Relaxed structures from a DFT study of these cases, among others:
- the reaction Al(CH3)* + F* + CH4(g) → Al(CH3)2* + HF(g) at the added Al atom (originally bonded to 5 F) on α-AlF3(01-12) with one added AlF3 unit
- the reaction Al* + 3 F* + 2 Al(CH3)3(g) → 3 AlF(CH3)2(g) at the added Al atom (originally bonded to 5 F) on α-AlF3(01-12) with one added AlF3 unit
- gaseous AlF(CH3)2
- the reaction Al(CH3)* + F* + Al(CH3)3(g) → Al(CH3)2* + AlF(CH3)2(g) at the added Al atom (originally bonded to 5 F) on α-AlF3(01-12) with one added AlF3 unit
- the added Al atom (originally bonded to 5 F) carrying 1 CH3 (the surface has 1 F fewer) on α-AlF3(01-12) with one added AlF3 unit
- the added Al atom (originally bonded to 5 F) carrying 2 CH3 (the surface has 2 F fewer) on α-AlF3(01-12) with one added AlF3 unit
- the etch reaction AlF3(s) + 2 CH4(g) → AlF(CH3)2(g) + 2 HF(g) of bulk AlF3 (R-3c)
- the reaction Al(CH3)2* + F* → AlF(CH3)2(g) at the added Al atom (originally bonded to 5 F) on α-AlF3(01-12) with one added AlF3 unit

They can include metastable forms and reference structures, such as a clean host or a free molecule. Learned potentials proposed many of the starting structures, and made any amorphous part.

A slab (Al49C2F145H6), relaxed in r2SCAN+rVV10 with the first 56 atoms held:
202
Lattice="13.872 0 0 0.5614 13.8607 0 0 0 32.5" pbc="T T F"
F 6.68 0.451 6
F 13.616 0.451 6.001
F 3.353 3.916 6
F 10.285 3.914 6.001
F 6.958 7.379 6.001
F 13.898 7.383 6
F 3.633 10.847 6
F 10.57 10.849 6.001
F 1.965 0.369 7.363
F 8.901 0.369 7.363
F 3.991 1.794 7.396
F 10.927 1.794 7.397
F 5.574 3.834 7.363
F 12.509 3.834 7.362
F 0.663 5.26 7.395
F 7.6 5.259 7.396
F 2.246 7.3 7.363
F 9.181 7.299 7.362
F 4.272 8.725 7.396
F 11.207 8.725 7.395
F 5.854 10.765 7.363
F 12.791 10.765 7.363
F 0.944 12.19 7.396
F 7.88 12.19 7.396
Al 0.153 0.141 7.579
Al 7.089 0.141 7.579
Al 3.762 3.606 7.579
Al 10.697 3.606 7.58
Al 0.434 7.072 7.579
Al 7.37 7.071 7.579
Al 4.042 10.536 7.579
Al 10.978 10.537 7.579
Al 3.605 0.18 7.966
Al 10.541 0.18 7.967
Al 0.277 3.646 7.966
Al 7.214 3.645 7.967
Al 3.886 7.111 7.966
Al 10.822 7.111 7.965
Al 0.559 10.576 7.966
Al 7.494 10.576 7.966
F 6.93 1.913 8.076
F 13.866 1.913 8.076
F 2.002 3.298 8.083
F 8.938 3.297 8.086
F 3.603 5.378 8.076
F 10.539 5.378 8.075
F 5.611 6.763 8.085
F 12.546 6.763 8.082
F 7.211 8.843 8.075
F 14.147 8.843 8.077
F 2.283 10.227 8.084
F 9.219 10.228 8.083
F 3.883 12.308 8.076
F 10.819 12.308 8.077
F 5.891 13.693 8.084
F 12.827 13.693 8.084
F 4.144 3.336 9.422
F 11.074 3.343 9.426
F 0.811 6.801 9.418
F 7.747 6.806 9.425
F 4.424 10.263 9.419
F 11.352 10.27 9.423
F 8.036 13.735 9.42
F 1.078 13.755 9.46
F 3.288 0.619 9.605
F 10.246 0.604 9.62
F 6.899 4.07 9.616
F 13.838 4.052 9.618
F 3.573 7.533 9.615
F 10.505 7.533 9.614
F 7.181 11 9.615
F 14.116 10.996 9.614
F 5.466 0.604 10.847
F 12.402 0.601 10.944
F 0.672 2.009 10.94
F 7.604 2.019 10.887
F 2.133 4.057 10.871
F 9.062 4.068 10.877
F 4.274 5.478 10.885
F 11.207 5.484 10.886
F 5.736 7.527 10.879
F 12.669 7.53 10.875
F 0.947 8.938 10.865
F 7.881 8.949 10.887
F 2.413 10.984 10.87
F 9.342 10.995 10.882
F 4.572 12.407 10.858
F 11.491 12.412 10.887
Al 7.212 0.279 11.135
Al 3.88 3.738 11.136
Al 10.816 3.743 11.144
Al 0.55 7.205 11.134
Al 7.488 7.209 11.141
Al 4.161 10.67 11.132
Al 11.098 10.674 11.141
Al 0.282 0.268 11.223
Al 3.753 0.277 11.315
Al 4.021 7.209 11.35
Al 0.696 10.665 11.347
Al 10.684 0.282 11.363
Al 0.415 3.742 11.356
Al 7.352 3.749 11.35
Al 10.957 7.213 11.352
Al 7.63 10.679 11.352
F 3.508 2.036 11.618
F 10.421 2.048 11.616
F 5.598 3.423 11.612
F 12.53 3.428 11.619
F 7.099 5.511 11.617
F 14.035 5.51 11.598
F 2.269 6.885 11.609
F 9.202 6.889 11.614
F 3.777 8.972 11.616
F 10.703 8.975 11.612
F 12.811 10.341 11.607
F 5.877 10.353 11.612
F 7.377 12.444 11.613
F 14.323 12.415 11.622
F 2.585 13.792 11.61
F 9.483 13.82 11.608
F 6.89 0.741 12.879
F 3.571 4.19 12.879
F 10.497 4.211 12.879
F 7.178 7.676 12.879
F 14.114 7.665 12.871
F 3.858 11.15 12.867
F 10.781 11.134 12.877
F 4.224 0.006 13.025
F 0.037 0.672 12.97
F 11.033 0.006 13.08
F 0.823 3.526 13.067
F 7.739 3.478 13.072
F 4.414 6.927 13.067
F 11.342 6.944 13.073
F 1.092 10.346 13.053
F 8.004 10.414 13.078
F 2.2 0.675 14.291
F 1.245 12.48 14.32
F 9.045 0.632 14.44
F 11.189 2.155 14.422
F 5.72 4.11 14.4
F 12.651 4.132 14.414
F 0.944 5.622 14.432
F 7.867 5.615 14.421
F 2.4 7.572 14.406
F 9.328 7.571 14.424
F 4.551 9.072 14.374
F 11.469 9.076 14.421
F 5.993 11.035 14.446
F 12.937 11.023 14.394
F 8.12 12.548 14.422
Al 7.31 0.424 14.527
F 4.285 2.149 14.504
Al 3.98 3.905 14.529
Al 10.914 3.886 14.527
Al 0.653 7.354 14.522
Al 7.588 7.353 14.528
Al 4.254 10.803 14.514
Al 11.197 10.816 14.526
Al 0.443 0.362 14.718
Al 3.889 0.386 14.788
Al 10.835 0.396 14.921
Al 0.542 3.868 14.902
Al 7.487 3.871 14.909
Al 4.16 7.342 14.902
Al 11.096 7.331 14.918
Al 0.834 10.801 14.881
Al 7.766 10.795 14.923
F 5.66 0.118 15.128
F 12.594 0.072 15.068
F 0.24 2.109 15.053
F 7.168 2.068 15.127
F 2.366 3.565 15.113
F 9.28 3.567 15.104
F 3.857 5.542 15.14
F 10.777 5.533 15.133
F 5.959 7.029 15.097
F 12.895 7.029 15.095
F 0.531 8.994 15.126
F 7.456 8.998 15.138
F 2.646 10.477 15.102
F 9.56 10.493 15.094
F 4.126 12.48 15.086
F 11.061 12.451 15.143
F 0.964 0.081 16.401
F 3.513 0.732 16.475
F 10.525 0.816 16.501
F 0.274 4.28 16.493
F 7.164 4.272 16.49
F 10.803 7.745 16.5
F 3.876 7.781 16.48
F 0.534 11.197 16.469
F 7.475 11.222 16.504
Al 2.22 0.197 17.702
H 2.741 11.508 17.692
H 4.383 12.088 18.029
H 1.562 2.631 18.127
C 3.32 12.27 18.221
C 1.8 1.762 18.748
H 3.166 12.086 19.287
H 0.925 1.587 19.381
H 2.615 2.05 19.417

A slab (Al49C2F145H6), relaxed in r2SCAN+rVV10 with the first 56 atoms held:
202
Lattice="13.872 0 0 0.5614 13.8607 0 0 0 32.5" pbc="T T F"
F 6.68 0.451 6
F 13.616 0.451 6.001
F 3.353 3.916 6
F 10.285 3.914 6.001
F 6.958 7.379 6.001
F 13.898 7.383 6
F 3.633 10.847 6
F 10.57 10.849 6.001
F 1.965 0.369 7.363
F 8.901 0.369 7.363
F 3.991 1.794 7.396
F 10.927 1.794 7.397
F 5.574 3.834 7.363
F 12.509 3.834 7.362
F 0.663 5.26 7.395
F 7.6 5.259 7.396
F 2.246 7.3 7.363
F 9.181 7.299 7.362
F 4.272 8.725 7.396
F 11.207 8.725 7.395
F 5.854 10.765 7.363
F 12.791 10.765 7.363
F 0.944 12.19 7.396
F 7.88 12.19 7.396
Al 0.153 0.141 7.579
Al 7.089 0.141 7.579
Al 3.762 3.606 7.579
Al 10.697 3.606 7.58
Al 0.434 7.072 7.579
Al 7.37 7.071 7.579
Al 4.042 10.536 7.579
Al 10.978 10.537 7.579
Al 3.605 0.18 7.966
Al 10.541 0.18 7.967
Al 0.277 3.646 7.966
Al 7.214 3.645 7.967
Al 3.886 7.111 7.966
Al 10.822 7.111 7.965
Al 0.559 10.576 7.966
Al 7.494 10.576 7.966
F 6.93 1.913 8.076
F 13.866 1.913 8.076
F 2.002 3.298 8.083
F 8.938 3.297 8.086
F 3.603 5.378 8.076
F 10.539 5.378 8.075
F 5.611 6.763 8.085
F 12.546 6.763 8.082
F 7.211 8.843 8.075
F 14.147 8.843 8.077
F 2.283 10.227 8.084
F 9.219 10.228 8.083
F 3.883 12.308 8.076
F 10.819 12.308 8.077
F 5.891 13.693 8.084
F 12.827 13.693 8.084
F 4.139 3.336 9.424
F 11.071 3.34 9.421
F 0.812 6.799 9.417
F 7.749 6.803 9.423
F 4.428 10.268 9.425
F 11.357 10.273 9.427
F 7.998 13.737 9.417
F 1.048 13.751 9.464
F 3.341 0.598 9.623
F 10.286 0.621 9.612
F 6.892 4.071 9.613
F 13.825 4.061 9.611
F 3.575 7.53 9.617
F 10.508 7.531 9.616
F 7.192 11.001 9.617
F 14.128 10.996 9.619
F 0.658 2.004 10.898
F 7.597 2.015 10.884
F 2.123 4.055 10.863
F 9.055 4.068 10.868
F 4.27 5.472 10.889
F 11.201 5.476 10.892
F 5.738 7.523 10.879
F 12.669 7.522 10.875
F 0.953 8.935 10.867
F 7.895 8.943 10.875
F 2.427 10.984 10.883
F 9.359 10.995 10.892
F 4.608 12.401 10.898
F 11.514 12.412 10.902
F 5.473 0.616 10.961
Al 7.209 0.27 11.143
F 12.396 0.588 11.078
Al 3.869 3.731 11.142
Al 10.804 3.739 11.135
Al 0.553 7.199 11.134
Al 7.489 7.207 11.139
Al 4.177 10.667 11.145
Al 11.112 10.668 11.147
Al 0.305 0.261 11.229
Al 10.655 0.279 11.345
Al 0.407 3.734 11.339
Al 7.341 3.747 11.344
Al 7.641 10.671 11.349
Al 3.758 0.267 11.38
Al 4.024 7.202 11.353
Al 10.959 7.207 11.353
Al 0.712 10.662 11.354
F 9.473 13.769 11.493
F 3.484 2.033 11.622
F 10.396 2.044 11.604
F 5.591 3.418 11.611
F 12.517 3.417 11.606
F 7.097 5.51 11.614
F 14.03 5.503 11.595
F 2.27 6.88 11.611
F 9.204 6.886 11.614
F 3.783 8.966 11.619
F 10.714 8.97 11.622
F 5.894 10.328 11.613
F 12.824 10.335 11.61
F 7.373 12.432 11.625
F 14.33 12.41 11.644
F 2.597 13.751 11.569
F 7.081 0.729 12.92
F 3.556 4.183 12.881
F 10.474 4.168 12.883
F 7.186 7.68 12.878
F 14.113 7.662 12.866
F 3.881 11.131 12.883
F 10.821 11.136 12.893
F 0.221 0.696 12.964
F 0.806 3.491 13.045
F 4.12 0.019 13.115
F 10.71 0.041 13.108
F 7.738 3.482 13.061
F 4.422 6.918 13.07
F 11.34 6.913 13.071
F 1.103 10.344 13.063
F 8.045 10.383 13.064
F 5.704 4.112 14.378
F 12.614 4.088 14.356
F 0.934 5.593 14.371
F 7.866 5.612 14.407
F 2.408 7.541 14.404
F 9.338 7.556 14.43
F 11.506 9.041 14.389
F 4.592 9.054 14.394
F 6.043 11.023 14.414
F 12.967 10.999 14.444
F 1.295 12.457 14.403
F 8.233 12.531 14.353
F 4.277 2.136 14.494
Al 3.96 3.867 14.535
Al 10.886 3.881 14.534
Al 0.661 7.322 14.511
Al 7.592 7.352 14.528
Al 4.296 10.79 14.529
Al 11.233 10.77 14.533
Al 7.341 0.39 14.598
F 2.162 0.628 14.615
F 11.115 2.116 14.579
F 13.105 13.813 14.619
Al 0.416 0.338 14.748
Al 10.859 0.319 14.91
Al 0.521 3.845 14.864
Al 7.449 3.876 14.891
Al 4.168 7.317 14.906
Al 11.109 7.312 14.913
Al 0.886 10.758 14.904
Al 7.807 10.791 14.891
Al 3.905 0.373 14.994
F 9.067 0.592 15.015
F 0.149 2.096 15.038
F 5.722 0.033 15.1
F 7.149 2.072 15.09
F 2.326 3.546 15.094
F 9.252 3.574 15.109
F 3.851 5.515 15.142
F 5.971 7.016 15.105
F 12.903 6.992 15.087
F 0.541 8.956 15.122
F 7.476 8.997 15.143
F 2.681 10.421 15.094
F 9.6 10.448 15.087
F 10.778 5.518 15.152
F 4.173 12.42 15.171
F 11.086 12.406 15.203
F 0.207 4.316 16.432
F 0.184 0.1 16.514
F 7.149 4.271 16.478
F 3.877 7.754 16.482
F 10.829 7.756 16.49
F 0.598 11.111 16.501
F 7.55 11.274 16.461
F 11.253 0.592 16.606
F 3.774 0.76 16.604
Al 12.723 0.29 17.767
H 13.175 2.827 17.937
H 12.491 11.711 17.887
C 13.015 1.993 18.624
C 12.807 12.475 18.598
H 13.641 12.041 19.154
H 13.901 1.953 19.265
H 12.175 2.254 19.274
H 11.989 12.63 19.309
